Relaxed structures from a DFT study of interstitial F next to interstitial H in InGaZnO4 (P2/m)

They can include metastable forms and reference structures, such as a clean host or a free molecule. Learned potentials proposed many of the starting structures, and made any amorphous part.

A periodic cell (FGa24HIn24O96Zn24), relaxed in HSE06:
170
Lattice="-6.6269 -7.6318 8.5523 -6.6422 7.5823 -8.6074 -3.3892 -9.5682 -8.6349" pbc="T T T"
O -9.957 -1.941 -14.899
Ga -8.34 -2.901 -14.724
O -13.352 -5.798 -12.84
O -6.699 -5.777 -12.767
O -8.35 -2.911 -12.772
O -10.001 -0.06 -12.779
O -9.999 -5.772 -12.692
O -11.666 -2.927 -12.692
O -8.32 2.802 -12.66
In -10.02 -1.981 -11.751
In -11.685 -4.863 -11.718
In -8.353 -4.849 -11.686
In -6.697 -1.968 -11.611
In -8.354 0.894 -11.63
O -11.707 -6.799 -10.742
O -8.373 -6.772 -10.566
O -10.008 -3.958 -10.596
O -6.729 -3.893 -10.642
O -8.398 -1.069 -10.593
H -9.788 -2.021 -9.244
Zn -11.706 -6.858 -8.769
Zn -5.031 -6.726 -8.679
Ga -10.06 -4.199 -8.671
Zn -6.692 -3.876 -8.664
Zn -8.041 -0.731 -8.651
Ga -6.531 1.981 -8.659
Ga -8.353 -6.822 -8.632
Ga -8.315 4.708 -8.592
O -13.42 -7.754 -8.456
O -10.287 -2.391 -8.51
F -9.948 -0.18 -8.519
O -6.736 -7.742 -8.418
O -8.385 -4.953 -8.416
O -6.651 3.816 -8.376
O -9.979 -7.687 -8.31
O -11.689 -4.961 -8.313
O -4.976 -4.79 -8.287
O -6.566 -1.928 -8.315
O -8.078 1.173 -8.238
O -13.375 -9.619 -6.472
O -6.746 -9.622 -6.46
O -15.021 -6.773 -6.478
O -10.055 -3.951 -6.47
O -11.663 -1.04 -6.521
O -8.386 -6.795 -6.449
O -3.402 -3.867 -6.436
O -13.247 -3.846 -6.387
O -6.619 -3.819 -6.366
O -5.033 -1.004 -6.444
O -8.242 -0.949 -6.438
O -9.91 1.901 -6.37
O -8.343 4.692 -6.44
O -9.96 -9.576 -6.348
O -11.613 -6.745 -6.302
O -4.964 -6.681 -6.333
O -6.627 1.882 -6.269
O -4.902 4.8 -6.273
Ga -9.994 -7.698 -6.156
Ga -11.655 -4.858 -6.164
Ga -8.253 0.974 -6.179
Zn -11.684 -10.53 -6.056
Ga -8.347 -10.534 -6.143
Zn -5.032 -10.525 -6.079
Zn -13.335 -7.701 -6.061
Zn -6.672 -7.688 -6.056
Ga -3.348 -7.642 -6.129
Zn -8.336 -4.844 -6.093
Ga -5.001 -4.796 -6.138
Zn -9.958 -1.981 -6.118
Ga -6.637 -1.931 -6.148
Zn -3.328 -1.928 -6.034
Zn -4.962 0.93 -6.019
Zn -6.616 3.809 -6.041
O -13.293 -1.961 -4.257
O -8.346 -10.53 -4.2
O -9.996 -7.692 -4.211
O -11.659 -4.824 -4.234
O -5.014 -4.798 -4.199
O -6.662 -1.935 -4.22
O -8.327 0.888 -4.228
O -10 -13.352 -4.086
O -11.654 -10.52 -4.07
O -13.329 -7.69 -4.063
O -6.645 -7.657 -4.075
O -8.313 -4.791 -4.12
O -9.946 -1.939 -4.141
O -3.315 -1.93 -4.052
O -11.611 0.916 -4.135
O -4.933 0.907 -4.034
In -11.67 -12.445 -3.08
In -8.35 -12.433 -3.084
In -9.997 -9.581 -3.08
In -6.682 -9.567 -3.058
In -11.644 -6.728 -3.132
In -8.34 -6.711 -3.12
In -13.295 -3.856 -3.144
In -9.983 -3.852 -3.132
In -6.675 -3.833 -3.114
In -3.347 -3.837 -3.05
In -11.626 -0.996 -3.146
In -8.32 -0.989 -3.098
In -9.97 1.851 -3.124
In -6.642 1.854 -3.135
In -5.024 -6.692 -3.049
In -4.988 -0.99 -3.048
In -1.673 -0.974 -3.046
In -3.319 1.874 -3.013
O -11.685 -14.374 -2.107
O -6.696 -11.495 -2.081
O -8.357 -8.614 -2.087
O -10.009 -5.759 -2.122
O -11.647 -2.904 -2.134
O -5.036 -2.907 -2.072
O -6.678 -0.05 -2.085
O -8.355 -14.351 -2
O -9.999 -11.477 -1.964
O -11.641 -8.607 -1.967
O -13.258 -5.742 -2.016
O -6.718 -5.715 -2.004
O -3.38 -5.741 -2.044
O -8.33 -2.883 -1.989
O -9.978 -0.049 -1.988
O -5.018 -8.597 -1.942
O -1.66 -2.877 -1.93
O -3.319 -0.048 -1.912
Zn -11.592 -2.844 -0.152
Ga -8.368 -14.346 -0.059
Zn -6.675 -11.466 -0.094
Zn -8.332 -8.582 -0.1
Zn -9.977 -5.714 -0.136
Ga -6.802 -5.662 -0.075
Zn -5.004 -2.882 -0.081
Zn -6.643 -0.047 -0.101
Ga -10.004 -11.491 -0.026
Ga -11.6 -8.614 -0.027
Ga -5.088 -8.486 0.013
Zn -3.372 -5.731 -0.039
Ga -8.35 -2.857 -0.038
Ga -3.327 -0.052 0.022
Ga -9.985 -0.044 -0.044
O -8.398 -12.472 0.158
O -10.018 -9.607 0.169
O -11.649 -6.721 0.173
O -5.288 -6.588 0.232
O -6.756 -3.815 0.18
O -8.376 -0.993 0.163
O -1.701 -0.993 0.225
O -9.955 -15.275 0.27
O -6.649 -9.519 0.287
O -8.325 -6.645 0.293
O -9.929 -3.793 0.271
O -3.286 -3.77 0.303
O -11.576 -0.943 0.293
O -4.941 -0.947 0.309
O -8.254 -8.546 2.246
O -8.361 -2.877 2.157
O -9.907 -5.682 2.27
O -6.761 -5.709 2.259
O -4.927 -2.839 2.269
Ga -6.639 -9.535 2.405
Zn -8.323 -12.421 2.512
Ga -8.314 -6.666 2.477
Zn -5.03 -6.642 2.461
Ga -9.937 -3.814 2.478
Ga -3.309 -3.805 2.455
Zn -6.661 -3.793 2.561
O -8.328 -6.71 4.42
In -6.637 -5.731 5.478
O -6.647 -7.651 6.491
Zn -6.631 -7.626 8.468

A periodic cell (FGa24HIn24O96Zn24, charge +2, net moment 2 μB), relaxed in HSE06:
170
Lattice="-6.6269 -7.6318 8.5523 -6.6422 7.5823 -8.6074 -3.3892 -9.5682 -8.6349" pbc="T T T"
O -9.961 -1.941 -14.905
Ga -8.342 -2.895 -14.726
O -13.347 -5.811 -12.828
O -6.701 -5.775 -12.779
O -8.35 -2.903 -12.773
O -9.991 -0.068 -12.789
O -10.002 -5.807 -12.72
O -11.665 -2.916 -12.683
O -8.333 2.799 -12.667
In -10.016 -1.979 -11.752
In -11.683 -4.857 -11.717
In -8.355 -4.845 -11.699
In -8.367 0.887 -11.662
In -6.698 -1.965 -11.603
O -11.7 -6.775 -10.714
O -6.73 -3.889 -10.652
O -8.366 -6.759 -10.57
O -10.007 -3.949 -10.604
O -8.402 -1.044 -10.558
H -9.73 -1.975 -9.328
Ga -6.46 2.006 -8.793
Zn -11.702 -6.826 -8.733
Zn -5.035 -6.72 -8.69
Ga -10.046 -4.143 -8.665
Zn -6.689 -3.874 -8.678
Ga -13.369 -9.61 -8.639
Ga -8.348 -6.804 -8.631
Zn -8.059 -0.75 -8.599
Ga -8.307 4.714 -8.6
O -13.416 -7.743 -8.458
O -10.191 -2.303 -8.546
F -9.928 -0.024 -8.5
O -6.735 -7.735 -8.424
O -8.382 -4.934 -8.417
O -9.972 -7.675 -8.314
O -11.676 -4.917 -8.313
O -4.978 -4.786 -8.29
O -6.564 -1.925 -8.295
O -6.641 3.793 -8.34
O -7.895 1.179 -8.046
O -13.372 -9.62 -6.485
O -6.74 -9.616 -6.471
O -15.021 -6.773 -6.485
O -10.051 -3.936 -6.499
O -11.624 -1.068 -6.523
O -9.955 -9.579 -6.369
O -8.383 -6.788 -6.449
O -3.401 -3.866 -6.449
O -13.246 -3.847 -6.368
O -8.27 -0.974 -6.419
O -5.028 -1.009 -6.448
O -9.911 1.901 -6.374
O -8.347 4.704 -6.442
O -11.611 -6.739 -6.317
O -4.961 -6.68 -6.326
O -6.614 -3.819 -6.347
O -4.907 4.799 -6.273
Ga -9.991 -7.698 -6.183
Ga -3.35 -7.643 -6.153
Ga -11.65 -4.853 -6.181
Ga -4.996 -4.798 -6.158
O -6.718 1.832 -6.228
Ga -8.335 -10.515 -6.138
Zn -5.037 -10.509 -6.07
Zn -13.334 -7.698 -6.069
Zn -6.668 -7.685 -6.078
Zn -8.333 -4.841 -6.113
Ga -6.631 -1.94 -6.148
Zn -6.629 3.853 -6.059
Zn -11.68 -10.519 -6.047
Zn -9.949 -2.025 -6.047
Zn -3.336 -1.954 -6.026
Ga -8.359 0.891 -6.045
Zn -4.954 0.898 -6.035
O -13.282 -1.939 -4.264
O -8.346 -10.523 -4.197
O -9.998 -7.709 -4.234
O -11.642 -4.825 -4.244
O -4.994 -4.795 -4.209
O -6.667 -1.911 -4.22
O -8.346 0.877 -4.161
O -9.996 -13.384 -4.118
O -11.65 -10.517 -4.069
O -13.335 -7.7 -4.073
O -6.638 -7.67 -4.091
O -8.321 -4.787 -4.133
O -9.939 -1.943 -4.088
O -11.592 0.909 -4.089
O -4.967 0.93 -4.062
O -3.312 -1.922 -4.046
In -11.634 -6.74 -3.182
In -8.347 -6.724 -3.189
In -13.294 -3.847 -3.203
In -6.666 -3.821 -3.181
In -11.67 -12.444 -3.093
In -8.348 -12.428 -3.093
In -9.995 -9.583 -3.067
In -5.001 -6.696 -3.116
In -9.978 -3.866 -3.103
In -11.623 -1.006 -3.095
In -4.988 -0.982 -3.05
In -6.638 1.861 -3.055
In -6.679 -9.558 -3.044
In -3.344 -3.834 -3.041
In -8.317 -1.005 -3.024
In -1.669 -0.973 -3.041
In -9.973 1.858 -3.04
In -3.323 1.884 -3.036
O -11.689 -14.37 -2.12
O -6.697 -11.486 -2.085
O -8.353 -8.589 -2.079
O -13.27 -5.753 -2.066
O -9.998 -5.786 -2.122
O -6.697 -5.724 -2.071
O -11.662 -2.933 -2.122
O -5.048 -2.915 -2.075
O -6.663 -0.052 -2.063
O -8.365 -14.334 -1.985
O -9.999 -11.49 -1.976
O -11.647 -8.59 -1.968
O -3.385 -5.742 -2.016
O -8.301 -2.921 -1.964
O -5.011 -8.548 -1.911
O -1.644 -2.889 -1.933
O -9.979 -0.056 -1.95
O -3.317 -0.027 -1.938
Ga -6.814 -5.646 -0.241
Zn -6.678 -11.459 -0.104
Zn -8.317 -8.585 -0.099
Zn -9.955 -5.716 -0.147
Zn -5.004 -2.865 -0.093
Zn -11.585 -2.839 -0.144
Zn -6.636 -0.045 -0.072
Ga -8.367 -14.336 -0.038
Ga -10.002 -11.489 -0.033
Ga -11.597 -8.615 -0.036
Ga -5.052 -8.49 0.035
Zn -3.46 -5.657 -0.023
Ga -8.344 -2.863 -0.017
Ga -3.324 -0.043 0.011
O -10.014 -9.601 0.149
O -8.393 -12.46 0.163
O -11.633 -6.703 0.202
O -6.749 -3.857 0.249
O -8.367 -1.003 0.163
O -1.705 -0.995 0.208
O -9.96 -15.269 0.266
O -6.623 -9.509 0.298
O -9.925 -3.802 0.283
O -3.283 -3.759 0.311
O -11.579 -0.946 0.301
O -4.929 -0.947 0.298
O -8.275 -6.609 0.364
O -5.382 -6.551 0.409
O -8.262 -8.574 2.224
O -8.359 -2.877 2.158
O -9.925 -5.686 2.271
O -4.91 -2.825 2.27
Ga -6.628 -9.546 2.4
O -6.719 -5.759 2.439
Zn -8.326 -12.42 2.499
Ga -8.385 -6.726 2.456
Ga -9.941 -3.81 2.474
Ga -3.301 -3.792 2.483
Zn -6.641 -3.716 2.545
Zn -4.925 -6.728 2.552
O -8.306 -6.695 4.382
In -6.628 -5.731 5.528
O -6.656 -7.653 6.502
Zn -6.635 -7.625 8.485

A periodic cell (FGa24HIn24O96Zn24, charge +1, net moment 1 μB), relaxed in HSE06:
170
Lattice="-6.6269 -7.6318 8.5523 -6.6422 7.5823 -8.6074 -3.3892 -9.5682 -8.6349" pbc="T T T"
O -9.964 -1.94 -14.899
Ga -8.345 -2.896 -14.726
O -13.351 -5.812 -12.834
O -6.703 -5.77 -12.771
O -8.351 -2.904 -12.773
O -10.006 -0.061 -12.786
O -10.004 -5.809 -12.721
O -11.666 -2.931 -12.696
O -8.328 2.807 -12.678
In -10.02 -1.979 -11.759
In -11.688 -4.863 -11.725
In -8.356 -4.847 -11.699
In -8.368 0.887 -11.681
In -6.696 -1.962 -11.602
O -11.711 -6.781 -10.72
O -8.374 -6.761 -10.566
O -10.01 -3.958 -10.608
O -6.735 -3.886 -10.645
O -8.388 -1.045 -10.571
H -9.717 -1.976 -9.304
Ga -6.454 2.014 -8.799
Zn -11.704 -6.832 -8.741
Zn -5.037 -6.72 -8.684
Ga -10.049 -4.153 -8.672
Zn -6.689 -3.874 -8.667
Ga -13.374 -9.608 -8.648
Ga -8.35 -6.805 -8.624
Zn -8.015 -0.736 -8.613
Ga -8.314 4.708 -8.602
O -10.209 -2.319 -8.548
F -9.853 -0.063 -8.498
O -13.42 -7.742 -8.45
O -6.738 -7.736 -8.422
O -8.384 -4.934 -8.419
O -9.976 -7.676 -8.314
O -11.678 -4.924 -8.314
O -4.978 -4.785 -8.287
O -6.55 -1.925 -8.298
O -6.639 3.8 -8.346
O -7.879 1.19 -8.034
O -13.374 -9.622 -6.481
O -6.747 -9.613 -6.461
O -15.026 -6.771 -6.477
O -8.383 -6.783 -6.455
O -10.051 -3.931 -6.494
O -11.635 -1.037 -6.532
O -9.959 -9.574 -6.36
O -3.408 -3.86 -6.438
O -13.246 -3.836 -6.379
O -6.617 -3.817 -6.352
O -8.26 -0.976 -6.41
O -5.03 -1.005 -6.438
O -9.939 1.891 -6.378
O -8.354 4.693 -6.448
O -11.609 -6.736 -6.312
O -4.968 -6.676 -6.33
O -4.91 4.798 -6.268
Ga -9.988 -7.694 -6.169
Ga -11.652 -4.846 -6.185
O -6.722 1.829 -6.217
Ga -8.344 -10.53 -6.143
Zn -5.042 -10.516 -6.082
Zn -13.334 -7.698 -6.079
Zn -6.673 -7.681 -6.054
Ga -3.357 -7.64 -6.142
Zn -8.336 -4.836 -6.091
Ga -5.001 -4.795 -6.135
Zn -9.964 -1.999 -6.07
Ga -6.628 -1.939 -6.127
Ga -8.379 0.891 -6.055
Zn -6.632 3.846 -6.062
Zn -11.68 -10.527 -6.046
Zn -3.317 -1.93 -6.035
Zn -4.938 0.908 -6.036
O -11.65 -4.818 -4.252
O -13.286 -1.938 -4.268
O -8.346 -10.526 -4.202
O -9.985 -7.696 -4.224
O -5.007 -4.798 -4.191
O -6.668 -1.927 -4.204
O -8.354 0.879 -4.166
O -10.003 -13.35 -4.086
O -11.653 -10.511 -4.065
O -13.33 -7.697 -4.081
O -6.64 -7.656 -4.071
O -8.317 -4.787 -4.116
O -9.949 -1.935 -4.105
O -3.313 -1.922 -4.051
O -11.611 0.919 -4.114
O -4.974 0.93 -4.058
In -11.633 -6.735 -3.189
In -13.297 -3.839 -3.206
In -11.671 -12.439 -3.077
In -8.355 -12.426 -3.087
In -9.993 -9.579 -3.074
In -6.679 -9.564 -3.06
In -8.336 -6.709 -3.121
In -9.984 -3.855 -3.116
In -6.673 -3.835 -3.11
In -3.345 -3.832 -3.051
In -11.632 -0.993 -3.121
In -4.992 -0.985 -3.054
In -9.99 1.858 -3.063
In -6.645 1.859 -3.059
In -5.021 -6.687 -3.048
In -8.325 -1.002 -3.036
In -1.676 -0.967 -3.044
In -3.328 1.88 -3.028
O -11.695 -14.369 -2.111
O -6.698 -11.492 -2.088
O -8.352 -8.611 -2.086
O -10.025 -5.768 -2.127
O -13.272 -5.749 -2.071
O -11.667 -2.92 -2.131
O -5.032 -2.904 -2.071
O -6.671 -0.052 -2.064
O -8.369 -14.338 -1.986
O -10.001 -11.472 -1.961
O -11.642 -8.583 -1.965
O -6.715 -5.714 -2
O -3.358 -5.739 -2.032
O -8.33 -2.899 -1.969
O -9.99 -0.049 -1.959
O -4.991 -8.589 -1.941
O -1.645 -2.885 -1.934
O -3.333 -0.036 -1.924
Zn -11.584 -2.831 -0.156
Zn -6.678 -11.454 -0.106
Zn -8.313 -8.584 -0.101
Zn -9.956 -5.707 -0.148
Ga -6.804 -5.666 -0.072
Zn -5.008 -2.871 -0.083
Zn -6.64 -0.045 -0.073
Ga -8.374 -14.337 -0.046
Ga -10.007 -11.484 -0.025
Ga -11.588 -8.608 -0.031
Ga -5.039 -8.488 0.009
Zn -3.48 -5.683 -0.039
Ga -8.345 -2.859 -0.015
Ga -3.331 -0.043 0.016
O -8.397 -12.46 0.168
O -10.011 -9.598 0.168
O -11.635 -6.699 0.205
O -5.289 -6.604 0.223
O -6.748 -3.82 0.19
O -8.374 -0.994 0.161
O -1.709 -0.997 0.216
O -9.962 -15.27 0.275
O -6.617 -9.51 0.284
O -8.324 -6.646 0.296
O -9.932 -3.792 0.279
O -3.284 -3.773 0.303
O -11.584 -0.941 0.302
O -4.936 -0.947 0.313
O -8.247 -8.544 2.235
O -8.36 -2.874 2.155
O -9.913 -5.679 2.277
O -6.762 -5.71 2.252
O -4.924 -2.839 2.271
Ga -6.627 -9.525 2.388
Zn -8.326 -12.412 2.49
Ga -8.316 -6.667 2.476
Zn -5.057 -6.653 2.492
Ga -9.937 -3.809 2.477
Ga -3.315 -3.805 2.471
Zn -6.659 -3.792 2.563
O -8.335 -6.706 4.416
In -6.647 -5.726 5.485
O -6.657 -7.647 6.497
Zn -6.639 -7.621 8.473

A periodic cell (FGa24HIn24O96Zn24), relaxed in HSE06:
170
Lattice="-6.6269 -7.6318 8.5523 -6.6422 7.5823 -8.6074 -3.3892 -9.5682 -8.6349" pbc="T T T"
O -9.953 -1.939 -14.895
Ga -8.336 -2.899 -14.721
O -13.349 -5.796 -12.837
O -6.695 -5.775 -12.764
O -8.346 -2.909 -12.768
O -9.997 -0.057 -12.775
O -9.995 -5.77 -12.689
O -11.662 -2.925 -12.689
O -8.316 2.805 -12.657
In -11.682 -4.861 -11.715
In -8.349 -4.847 -11.683
In -10.016 -1.978 -11.748
In -6.693 -1.966 -11.608
In -8.35 0.897 -11.627
O -11.703 -6.796 -10.739
O -8.37 -6.77 -10.563
O -10.004 -3.956 -10.593
O -6.725 -3.89 -10.638
O -8.395 -1.067 -10.589
H -9.785 -2.019 -9.242
Zn -11.702 -6.855 -8.766
Zn -5.027 -6.724 -8.676
Ga -10.056 -4.196 -8.668
Zn -6.688 -3.874 -8.661
Ga -6.527 1.984 -8.655
Ga -8.349 -6.82 -8.629
Zn -8.038 -0.729 -8.647
Ga -8.311 4.711 -8.588
O -13.417 -7.752 -8.452
O -10.284 -2.389 -8.507
F -9.945 -0.178 -8.511
O -6.732 -7.74 -8.415
O -8.381 -4.95 -8.413
O -6.647 3.818 -8.372
O -9.976 -7.685 -8.306
O -11.685 -4.959 -8.31
O -4.972 -4.787 -8.284
O -6.562 -1.925 -8.311
O -8.074 1.175 -8.236
O -13.371 -9.617 -6.468
O -6.742 -9.619 -6.457
O -15.017 -6.771 -6.474
O -10.051 -3.948 -6.467
O -11.66 -1.038 -6.518
O -8.383 -6.792 -6.446
O -3.398 -3.865 -6.432
O -13.243 -3.844 -6.384
O -6.616 -3.817 -6.363
O -5.029 -1.002 -6.441
O -8.238 -0.947 -6.435
O -9.907 1.903 -6.366
O -8.34 4.694 -6.436
O -9.956 -9.574 -6.344
O -11.609 -6.743 -6.299
O -4.96 -6.679 -6.329
O -6.623 1.884 -6.267
O -4.898 4.802 -6.27
Ga -9.991 -7.696 -6.153
Ga -11.651 -4.856 -6.16
Ga -8.249 0.977 -6.176
Zn -11.68 -10.528 -6.053
Ga -8.343 -10.531 -6.14
Zn -5.029 -10.523 -6.075
Zn -13.331 -7.699 -6.057
Zn -6.669 -7.685 -6.052
Ga -3.344 -7.64 -6.125
Zn -8.333 -4.841 -6.09
Ga -4.998 -4.793 -6.135
Zn -9.954 -1.978 -6.115
Ga -6.633 -1.929 -6.144
Zn -3.325 -1.926 -6.031
Zn -4.959 0.933 -6.015
Zn -6.612 3.811 -6.037
O -13.289 -1.959 -4.253
O -8.342 -10.527 -4.196
O -9.993 -7.69 -4.208
O -11.655 -4.822 -4.23
O -5.01 -4.796 -4.195
O -6.658 -1.933 -4.216
O -8.323 0.891 -4.225
O -9.997 -13.35 -4.083
O -11.65 -10.518 -4.067
O -13.325 -7.688 -4.059
O -6.642 -7.655 -4.071
O -8.309 -4.788 -4.117
O -9.943 -1.937 -4.137
O -11.607 0.918 -4.132
O -3.311 -1.928 -4.048
O -4.93 0.91 -4.03
In -11.666 -12.443 -3.077
In -8.346 -12.431 -3.081
In -9.993 -9.579 -3.077
In -6.678 -9.565 -3.054
In -11.64 -6.725 -3.128
In -8.337 -6.708 -3.116
In -13.291 -3.854 -3.14
In -9.979 -3.85 -3.128
In -6.672 -3.831 -3.111
In -11.623 -0.994 -3.143
In -8.316 -0.986 -3.095
In -9.966 1.853 -3.12
In -6.638 1.857 -3.131
In -5.02 -6.689 -3.046
In -3.343 -3.835 -3.047
In -4.985 -0.987 -3.044
In -1.669 -0.972 -3.043
In -3.315 1.876 -3.01
O -11.681 -14.371 -2.103
O -6.692 -11.493 -2.078
O -8.353 -8.612 -2.083
O -10.006 -5.757 -2.118
O -11.643 -2.901 -2.131
O -5.032 -2.904 -2.068
O -6.675 -0.047 -2.082
O -8.352 -14.349 -1.996
O -9.996 -11.475 -1.96
O -11.637 -8.604 -1.964
O -13.254 -5.74 -2.012
O -6.714 -5.712 -2.001
O -3.376 -5.739 -2.04
O -8.327 -2.881 -1.985
O -9.975 -0.047 -1.985
O -5.014 -8.595 -1.938
O -1.656 -2.875 -1.927
O -3.316 -0.046 -1.908
Ga -8.364 -14.343 -0.056
Zn -6.671 -11.463 -0.091
Zn -8.328 -8.579 -0.097
Zn -9.974 -5.712 -0.133
Ga -6.798 -5.66 -0.072
Zn -5 -2.88 -0.078
Zn -11.588 -2.842 -0.149
Zn -6.639 -0.045 -0.097
Ga -10 -11.489 -0.023
Ga -11.596 -8.612 -0.024
Ga -5.084 -8.484 0.016
Zn -3.368 -5.729 -0.036
Ga -8.347 -2.855 -0.034
Ga -9.981 -0.042 -0.041
Ga -3.324 -0.05 0.026
O -8.395 -12.47 0.162
O -10.015 -9.605 0.172
O -11.645 -6.719 0.176
O -5.284 -6.586 0.235
O -6.752 -3.812 0.184
O -8.372 -0.991 0.167
O -1.697 -0.991 0.228
O -9.951 -15.273 0.274
O -6.645 -9.517 0.29
O -8.321 -6.643 0.297
O -9.925 -3.791 0.275
O -3.282 -3.768 0.306
O -11.572 -0.941 0.296
O -4.938 -0.945 0.312
O -8.25 -8.543 2.25
O -8.357 -2.874 2.161
O -9.903 -5.679 2.274
O -6.757 -5.706 2.262
O -4.924 -2.836 2.272
Ga -6.635 -9.533 2.409
Zn -8.319 -12.419 2.515
Ga -8.31 -6.664 2.481
Zn -5.026 -6.64 2.464
Ga -9.933 -3.812 2.481
Ga -3.305 -3.803 2.459
Zn -6.657 -3.79 2.564
O -8.324 -6.707 4.423
In -6.633 -5.729 5.481
O -6.643 -7.649 6.494
Zn -6.628 -7.624 8.471
